Relaxed point defects in Co3RuAl4 (R-3m)

Each is one defect in a periodic cell, named by the atoms that it adds and removes. Nearby atoms may have rearranged, and its site needn't be the most stable one. Unless it was free, the lattice is the bulk crystal's, which may come from another functional.

One Co vacancy (Al44Co32Ru11), relaxed in r2SCAN:
87
Lattice="8.1075 -7.0213 0 -8.1075 -2.3404 6.634 -2.0269 -8.1915 -6.634" pbc="T T T"
Al -0.031 -9.341 -5.852
Co 4.017 -14.025 -4.996
Co 2.015 -10.531 -5.024
Al -2.028 -8.19 -4.252
Al -0.002 -11.701 -4.183
Al 4.047 -11.702 -4.184
Al 2.027 -8.189 -4.184
Ru 2.012 -12.864 -3.305
Ru -4.041 -9.351 -3.34
Ru -0.017 -9.35 -3.339
Ru 4.039 -9.37 -3.327
Ru -2.027 -5.866 -3.338
Al -6.068 -10.529 -2.46
Al 2.012 -10.525 -2.452
Al 6.077 -10.543 -2.46
Al 0 -14.042 -2.446
Al -2.028 -10.53 -2.448
Al -4.059 -7.019 -2.448
Al 0.003 -7.015 -2.448
Co -2.026 -15.181 -1.631
Co -4.052 -11.701 -1.621
Co -0.008 -11.697 -1.611
Co 4.05 -11.702 -1.62
Co -6.085 -8.195 -1.614
Co -2.027 -8.188 -1.624
Co 2.024 -8.189 -1.615
Co 6.048 -8.214 -1.637
Co 0.002 -4.674 -1.617
Al -6.07 -12.877 -0.804
Al -2.028 -12.867 -0.799
Al 2.022 -12.874 -0.796
Al -8.137 -9.38 -0.782
Al -4.055 -9.361 -0.809
Al -0.003 -9.359 -0.804
Al 4.046 -9.365 -0.803
Al -2.025 -5.848 -0.81
Al 2.032 -5.847 -0.796
Al 0.001 -2.304 -0.784
Co -4.045 -14.06 0.001
Co -0.009 -14.058 0.006
Co -6.096 -10.532 -0.004
Co -2.029 -10.532 0.001
Co 2.024 -10.532 0.001
Co -4.051 -7.021 -0.001
Co 0.002 -7.022 -0.001
Co 4.069 -7.021 0.004
Co -2.018 -3.495 -0.006
Co 2.018 -3.493 -0.001
Al -2.028 -15.25 0.784
Al -4.059 -11.706 0.796
Al -0.001 -11.705 0.81
Al -6.073 -8.188 0.803
Al -2.024 -8.194 0.804
Al 2.028 -8.192 0.809
Al 6.11 -8.173 0.782
Al -4.049 -4.679 0.796
Al 0.001 -4.686 0.799
Al 4.043 -4.676 0.804
Co -2.029 -12.879 1.617
Co -4.051 -9.364 1.615
Co 0 -9.365 1.624
Co 4.058 -9.359 1.614
Co -8.075 -9.339 1.637
Co -6.077 -5.851 1.62
Co -2.018 -5.856 1.611
Co 2.026 -5.852 1.621
Co -0.001 -2.372 1.631
Al -2.03 -10.538 2.448
Al 2.033 -10.534 2.448
Al 0.002 -7.023 2.448
Al -2.026 -3.511 2.446
Al -8.104 -7.01 2.46
Al -4.039 -7.029 2.452
Al 4.041 -7.024 2.46
Ru 0 -11.687 3.338
Ru -6.066 -8.184 3.327
Ru -2.01 -8.203 3.339
Ru 2.014 -8.202 3.34
Ru -4.038 -4.689 3.305
Ru 0 -4.681 3.317
Al -4.054 -9.364 4.184
Al -6.074 -5.851 4.184
Al -2.025 -5.852 4.183
Al 0.002 -9.363 4.252
Co -4.042 -7.022 5.024
Co -6.043 -3.528 4.996
Al -1.996 -8.212 5.852

One Ru vacancy (Al44Co33Ru10), relaxed in r2SCAN:
87
Lattice="8.1075 -7.0213 0 -8.1075 -2.3404 6.634 -2.0269 -8.1915 -6.634" pbc="T T T"
Al -0.01 -9.357 -5.837
Co 4.052 -14.04 -5.028
Co 2.026 -10.532 -5.018
Al -0.01 -11.709 -4.176
Al 4.056 -11.693 -4.189
Al -2.031 -8.189 -4.187
Al 2.025 -8.191 -4.186
Ru 2.029 -12.872 -3.315
Ru -4.058 -9.363 -3.316
Ru -0.002 -9.362 -3.319
Ru 4.072 -9.331 -3.321
Ru -2.022 -5.849 -3.318
Al -6.091 -10.541 -2.459
Al 2.037 -10.525 -2.458
Al 6.082 -10.53 -2.454
Al 0.002 -14.043 -2.448
Al -2.03 -10.54 -2.445
Al -4.05 -7.023 -2.447
Al 0.008 -7.019 -2.447
Co -2.02 -15.206 -1.601
Co -4.057 -11.716 -1.619
Co 0.001 -11.702 -1.616
Co 4.062 -11.701 -1.621
Co -6.082 -8.195 -1.617
Co -2.025 -8.194 -1.606
Co 2.038 -8.183 -1.621
Co 6.08 -8.193 -1.606
Co 0.001 -4.678 -1.616
Al -6.091 -12.87 -0.802
Al -2.025 -12.865 -0.795
Al 2.037 -12.877 -0.797
Al -8.108 -9.361 -0.802
Al -4.055 -9.371 -0.807
Al 0.007 -9.361 -0.808
Al 4.055 -9.361 -0.805
Al -2.025 -5.854 -0.806
Al 2.02 -5.852 -0.796
Al -0.002 -2.337 -0.8
Co -4.057 -14.058 -0.023
Co 0.014 -14.036 0.011
Co -6.094 -10.539 -0.011
Co -2.024 -10.517 0.023
Co 2.043 -10.538 -0.011
Co -4.036 -7.034 0.024
Co -0.014 -7.03 0.024
Co 4.067 -7.012 -0.024
Co -2.027 -3.511 0
Co 2.011 -3.504 0.011
Al -2.026 -15.204 0.807
Al -4.055 -11.709 0.795
Al 0.01 -11.704 0.802
Al -6.08 -8.192 0.802
Al 2.033 -8.19 0.796
Al 6.079 -8.189 0.806
Al -4.052 -4.684 0.8
Al -0.001 -4.682 0.805
Al 4.046 -4.681 0.808
Al -2.024 -8.196 0.862
Co -2.024 -12.858 1.619
Co -8.106 -9.358 1.617
Co -4.061 -9.368 1.601
Co 0.013 -9.368 1.6
Co 4.053 -9.364 1.616
Co -6.065 -5.855 1.627
Co 2.015 -5.859 1.621
Co -2.026 -5.849 1.606
Co -0.008 -2.341 1.621
Al 4.045 -7.023 2.447
Al 2.037 -10.539 2.451
Al -2.025 -10.445 2.477
Al -3.981 -7.067 2.482
Al -0.072 -7.066 2.481
Al -8.097 -7.012 2.459
Al -2.028 -3.512 2.454
Ru -0.017 -11.671 3.316
Ru -6.049 -8.19 3.32
Ru 1.995 -8.193 3.314
Ru -4.037 -4.712 3.318
Ru -0.018 -4.712 3.321
Al -3.981 -9.317 4.153
Al -0.073 -9.316 4.152
Al -2.028 -5.938 4.157
Al -6.091 -5.843 4.183
Co -4.066 -7.015 5.034
Co -6.096 -3.506 5.007
Al -2.029 -8.187 5.772
Co -0.018 -9.349 6.61

One Al vacancy (Al43Co33Ru11, net moment 4.3 μB), relaxed in r2SCAN:
87
Lattice="8.1075 -7.0213 0 -8.1075 -2.3404 6.634 -2.0269 -8.1915 -6.634" pbc="T T T"
Al 0.001 -9.365 -5.827
Co 4.06 -14.051 -5.022
Co 2.03 -10.53 -5.02
Al 0.004 -11.707 -4.185
Al 4.053 -11.704 -4.187
Al -2.027 -8.198 -4.187
Al 2.02 -8.196 -4.179
Ru -2.029 -12.865 -3.299
Ru 2.04 -12.881 -3.327
Ru -4.039 -9.376 -3.298
Ru -0.013 -9.372 -3.297
Ru 4.07 -9.352 -3.34
Ru -2.028 -5.86 -3.316
Al -6.082 -10.536 -2.45
Al 2.037 -10.529 -2.462
Al -4.06 -7.025 -2.453
Al 0.007 -14.048 -2.45
Al -2.027 -10.546 -2.392
Al 6.078 -10.532 -2.449
Al 0.003 -7.022 -2.448
Co -2.029 -15.208 -1.613
Co -4.089 -11.726 -1.639
Co 0.034 -11.721 -1.64
Co 4.053 -11.701 -1.621
Co -6.071 -8.199 -1.611
Co -2.029 -8.164 -1.594
Co 2.022 -8.199 -1.616
Co 6.078 -8.19 -1.622
Co -0.007 -4.677 -1.613
Al -6.091 -12.878 -0.804
Al 2.033 -12.882 -0.805
Al -2.028 -12.832 -0.784
Al -8.104 -9.361 -0.798
Al -4.015 -9.389 -0.778
Al -0.042 -9.387 -0.78
Al 4.051 -9.362 -0.808
Al 2.022 -5.856 -0.795
Al -2.03 -5.843 -0.799
Al -0.005 -2.34 -0.804
Co -4.046 -14.032 -0.003
Co -0.012 -14.031 -0.001
Co -6.066 -10.534 0.001
Co 2.007 -10.533 -0.007
Co -4.04 -7.035 0.008
Co -0.018 -7.035 0.012
Co 4.055 -7.024 0.002
Co -2.031 -3.513 0.001
Co 2.024 -3.513 0
Co 0.002 -0.004 0.001
Al -2.027 -15.22 0.799
Al -4.032 -11.695 0.78
Al -0.03 -11.691 0.778
Co -2.031 -8.252 0.757
Al -6.095 -8.187 0.801
Al 2.034 -8.189 0.802
Al 6.082 -8.196 0.804
Al -4.063 -4.682 0.797
Al -0.001 -4.682 0.81
Al 4.058 -4.681 0.798
Co -2.029 -12.905 1.631
Co -8.109 -9.367 1.621
Co 4.054 -9.367 1.616
Co -4.055 -9.322 1.63
Co -0.006 -9.319 1.627
Co -2.03 -5.897 1.61
Co 2.033 -5.851 1.621
Co -6.099 -5.849 1.61
Co -0.001 -2.348 1.623
Al -2.03 -10.523 2.358
Al 2.018 -10.53 2.447
Al -2.032 -3.523 2.447
Al -8.111 -7.022 2.452
Al -4.065 -7.018 2.456
Al 0.006 -7.011 2.465
Al 4.065 -7.03 2.455
Ru -0.024 -11.691 3.295
Ru -6.093 -8.189 3.325
Ru -2.03 -8.201 3.3
Ru 2.036 -8.191 3.323
Ru -4.072 -4.69 3.306
Al -4.058 -9.361 4.193
Al -0.002 -9.356 4.192
Al -2.034 -5.863 4.181
Al -6.099 -5.845 4.181
Co -4.058 -7.024 5.017
Co -6.088 -3.511 5.016
Al -2.027 -8.192 5.828
